Relaxed structures: R-3c RhF3(01-12) on R-3c LaAlO3(0001)

2 cells of RhF3(01-12) on 2 of LaAlO3(0001), with [01-1-1] along [2-1-10]; the film is strained by +0.8% and −4.2% in the plane and +1.1% along its normal. The learned potential PET-MAD placed the film on the substrate, for up to three pairs of terminations. DFT then relaxed up to 6 Å on each side of the interface, with the rest of the substrate held and the rest of the film rigid, and the same atoms of each slab alone.

The interface (18 Al, 84 F, 18 La, 54 O and 28 Rh atoms), relaxed in r2SCAN+rVV10:
202
Lattice="-2.6748 4.6329 0 -8.0244 -4.6329 0 0 0 60.48" pbc="T T F"
O -5.95 2.6 7.668
La -5.327 -2.929 7.929
O -6.594 -0.942 8.093
O -9.304 -0.268 8.232
Al -8.057 -1.295 9.109
Al -5.385 3.041 9.207
O -2.523 -0.035 10.005
O -6.782 -2.535 10.067
O -9.333 -2.216 10.092
O -4.148 -2.184 10.129
La -10.658 -0.005 10.086
O -4.114 2.171 10.062
La -5.385 -0.006 10.173
O -7.773 -0.012 10.341
Al -2.652 1.532 11.06
Al -5.378 -3.07 11.252
O -3.944 0.643 12.244
O -2.798 3.088 12.245
La -8.071 -1.582 12.302
O -5.556 -1.486 12.255
La -2.634 -1.514 12.344
O -9.307 0.681 12.33
O -1.303 0.866 12.285
O -6.605 1.007 12.358
Al -5.362 0.017 13.375
Al 0 0.002 13.366
O -7.874 -3.089 14.464
La -5.35 -3.089 14.464
O -9.437 -0.902 14.464
O -4.087 -0.902 14.464
O -6.762 -0.642 14.464
O -1.413 -0.642 14.464
O -5.199 1.544 14.464
La -2.675 1.544 14.464
Al -8.024 -1.544 15.553
Al -2.675 -1.544 15.553
O -6.612 -2.186 16.642
O -8.175 0 16.642
La -5.35 0 16.642
O -2.825 0 16.642
La 0 0 16.642
O -6.612 2.186 16.642
O -1.262 2.186 16.642
O -3.937 2.447 16.642
Al -5.35 -3.089 17.731
Al -2.675 1.544 17.731
O -6.762 -3.73 18.82
La -8.024 -1.544 18.82
O -5.199 -1.544 18.82
La -2.675 -1.544 18.82
O -6.762 0.642 18.82
O -1.413 0.642 18.82
O -4.087 0.902 18.82
O -2.524 3.089 18.82
Al -5.35 0 19.909
Al 0 0 19.909
O -8.175 -3.089 20.997
La -5.35 -3.089 20.997
O -6.612 -0.902 20.997
O -9.287 -0.642 20.997
O -3.937 -0.642 20.997
O -5.5 1.544 20.997
La -2.675 1.544 20.997
O -3.937 3.73 20.997
Al -8.033 -1.551 22.08
Al -5.353 3.072 22.107
O -1.431 2.422 23.094
La -8.006 -4.606 23.173
O -6.766 -2.433 23.177
O -4.111 -2.233 23.186
O -7.917 -0.021 23.23
La -5.373 -0.028 23.157
O -2.525 -0.037 23.214
O -4.105 2.133 23.186
Al -2.64 1.544 24.196
Al -5.385 -3.078 24.38
O -2.751 3.105 25.241
La -8.015 -1.461 25.319
O -5.527 -1.456 25.319
O -1.181 1.054 25.314
O -3.895 0.628 25.424
O -9.375 0.697 25.373
O -6.621 0.837 25.425
La -5.39 3.004 25.405
Al -5.33 0.002 26.394
Al -2.704 4.583 26.39
O -1.606 -0.704 27.092
La -2.662 1.613 27.273
O -9.382 -1.01 27.469
F -4.583 -1.276 27.606
O -5.098 1.241 27.675
F -8.254 -3.549 27.919
F -6.964 -1.641 28.475
F -7.748 0.872 28.6
F -3.059 0.215 29.233
Rh -8.555 -0.784 29.299
F -3.485 2.997 29.288
Rh -5.227 -1.957 29.39
Rh -1.071 0.292 29.649
Rh -4.628 1.403 29.606
F -5.574 -0.189 30.139
F -1.298 2.187 30.096
F -9.933 0.295 30.184
F -6.122 2.52 30.167
F -5.81 -2.581 31.215
F -7.783 -0.646 31.251
F -1.81 -0.301 31.347
F -3.784 1.684 31.394
F -8.127 -3.095 32.457
F -4.119 -0.767 32.458
F -6.205 1.106 32.474
F -2.196 3.431 32.46
Rh -5.026 -2.397 33.076
Rh -8.354 -1.233 33.074
Rh -1.002 -0.084 33.119
Rh -4.351 1.072 33.13
F -6.51 -1.277 33.736
F -8.585 0.606 33.743
F -2.497 1.039 33.736
F -4.572 2.923 33.743
F -4.232 -2.19 34.901
F -8.926 -1.847 34.897
F -0.22 0.127 34.901
F -4.914 0.47 34.897
F -6.647 -2.757 36.062
F -2.635 -0.441 36.062
F -7.25 -0.008 36.053
F -3.237 2.308 36.053
Rh -8.139 -1.635 36.701
Rh -4.126 0.681 36.701
Rh -7.468 1.84 36.701
Rh -3.456 4.156 36.701
F -5.014 -0.945 37.346
F -9.626 -0.512 37.34
F -1.002 1.372 37.346
F -5.614 1.804 37.34
F -7.349 -1.424 38.504
F -3.337 0.892 38.504
F -8.031 1.235 38.5
F -4.019 3.551 38.5
F -7.691 -3.876 39.657
F -3.679 -1.56 39.657
F -5.752 0.325 39.666
F -1.74 2.641 39.666
Rh -7.91 -2.028 40.305
Rh -3.898 0.289 40.305
Rh -7.243 1.447 40.304
Rh -3.231 3.763 40.304
F -6.056 -2.063 40.943
F -8.131 -0.179 40.95
F -2.044 0.253 40.943
F -4.119 2.137 40.95
F -8.473 -2.633 42.103
F -4.461 -0.316 42.103
F -6.453 1.658 42.108
F -2.441 3.974 42.108
F -6.194 -3.543 43.269
F -2.182 -1.226 43.269
F -6.796 -0.794 43.26
F -2.784 1.522 43.26
Rh -7.685 -2.421 43.907
Rh -3.673 -0.105 43.907
Rh -7.014 1.054 43.908
Rh -3.002 3.371 43.908
F -9.173 -1.298 44.547
F -5.16 1.019 44.547
F -4.561 -1.73 44.553
F -0.548 0.586 44.553
F -6.895 -2.21 45.711
F -2.883 0.107 45.711
F -7.577 0.449 45.707
F -3.565 2.766 45.707
F -5.298 -0.461 46.872
F -9.913 -0.029 46.864
F -1.286 1.856 46.872
F -5.9 2.288 46.864
Rh -7.456 -2.815 47.516
Rh -3.444 -0.498 47.516
Rh -6.781 0.661 47.509
Rh -2.769 2.977 47.509
F -5.593 -2.849 48.143
F -7.679 -0.964 48.148
F -1.581 -0.532 48.143
F -3.667 1.352 48.148
F -8.048 -3.426 49.308
F -4.036 -1.11 49.308
F -5.991 0.861 49.298
F -1.979 3.177 49.298
F -6.382 -1.611 50.472
F -8.464 0.275 50.47
F -2.37 0.705 50.472
F -4.452 2.592 50.47
Rh -7.297 -3.241 51.118
Rh -3.285 -0.925 51.118
Rh -6.621 0.227 51.123
Rh -2.609 2.544 51.123
F -8.792 -2.155 51.791
F -4.78 0.162 51.791
F -6.836 2.073 51.816
F -2.824 4.389 51.816
F -7.129 -0.361 52.829
F -3.117 1.956 52.829

The strained slab of R-3c RhF3(01-12) alone (84 F and 28 Rh atoms), relaxed in r2SCAN+rVV10:
112
Lattice="-2.6748 4.6329 0 -8.0244 -4.6329 0 0 0 38.4" pbc="T T F"
F -4.647 -1.369 6.694
F -0.634 0.948 6.694
F -7.029 -1.902 7.734
F -3.017 0.415 7.734
F -7.652 0.807 7.718
F -3.64 3.124 7.718
Rh -5.182 -1.976 8.392
Rh -8.517 -0.823 8.418
Rh -1.17 0.34 8.392
Rh -4.505 1.494 8.418
F -5.416 -0.135 9.046
F -1.404 2.182 9.046
F -10.021 0.285 9.057
F -6.01 2.601 9.057
F -5.82 -2.61 10.216
F -7.754 -0.626 10.199
F -1.808 -0.293 10.216
F -3.743 1.69 10.199
F -8.129 -3.093 11.363
F -4.117 -0.777 11.363
F -6.21 1.101 11.366
F -2.198 3.418 11.366
Rh -5.022 -2.403 11.996
Rh -8.362 -1.244 11.992
Rh -1.01 -0.086 11.996
Rh -4.35 1.073 11.992
F -6.505 -1.278 12.632
F -8.58 0.605 12.639
F -2.493 1.038 12.632
F -4.568 2.922 12.639
F -4.228 -2.191 13.797
F -8.922 -1.848 13.792
F -0.215 0.126 13.797
F -4.91 0.469 13.792
F -7.245 -0.009 14.949
F -3.233 2.307 14.949
F -6.643 -2.758 14.958
F -2.631 -0.442 14.958
Rh -8.134 -1.636 15.596
Rh -4.122 0.68 15.596
Rh -7.464 1.839 15.597
Rh -3.452 4.155 15.597
F -5.01 -0.946 16.242
F -9.622 -0.513 16.236
F -0.998 1.371 16.242
F -5.61 1.803 16.236
F -7.344 -1.425 17.4
F -3.332 0.891 17.4
F -8.026 1.234 17.396
F -4.014 3.55 17.396
F -7.687 -3.877 18.552
F -3.675 -1.56 18.552
F -5.748 0.324 18.561
F -1.736 2.64 18.561
Rh -7.906 -2.029 19.201
Rh -3.894 0.288 19.201
Rh -7.239 1.446 19.2
Rh -3.226 3.762 19.2
F -6.052 -2.064 19.839
F -8.127 -0.18 19.846
F -2.039 0.252 19.839
F -4.114 2.136 19.846
F -8.468 -2.634 20.999
F -4.456 -0.317 20.999
F -6.449 1.657 21.004
F -2.437 3.973 21.004
F -6.19 -3.544 22.165
F -2.177 -1.227 22.165
F -6.792 -0.795 22.156
F -2.779 1.521 22.156
Rh -7.681 -2.422 22.803
Rh -3.668 -0.106 22.803
Rh -7.01 1.053 22.804
Rh -2.998 3.37 22.804
F -4.556 -1.731 23.449
F -9.168 -1.299 23.442
F -0.544 0.585 23.449
F -5.156 1.018 23.442
F -6.891 -2.211 24.607
F -2.879 0.106 24.607
F -7.573 0.448 24.603
F -3.561 2.765 24.603
F -5.294 -0.462 25.768
F -9.908 -0.03 25.759
F -1.282 1.855 25.768
F -5.896 2.287 25.759
Rh -7.451 -2.816 26.412
Rh -3.439 -0.499 26.412
Rh -6.777 0.66 26.405
Rh -2.765 2.976 26.405
F -5.589 -2.85 27.039
F -7.675 -0.965 27.044
F -1.577 -0.533 27.039
F -3.663 1.351 27.044
F -8.043 -3.427 28.204
F -4.031 -1.111 28.204
F -5.987 0.86 28.194
F -1.974 3.176 28.194
F -6.378 -1.612 29.368
F -8.46 0.274 29.366
F -2.366 0.704 29.368
F -4.448 2.591 29.366
Rh -7.293 -3.243 30.014
Rh -3.281 -0.926 30.014
Rh -6.617 0.226 30.019
Rh -2.604 2.543 30.019
F -8.788 -2.156 30.687
F -4.775 0.161 30.687
F -6.832 2.072 30.712
F -2.82 4.388 30.712
F -7.124 -0.362 31.724
F -3.112 1.955 31.724
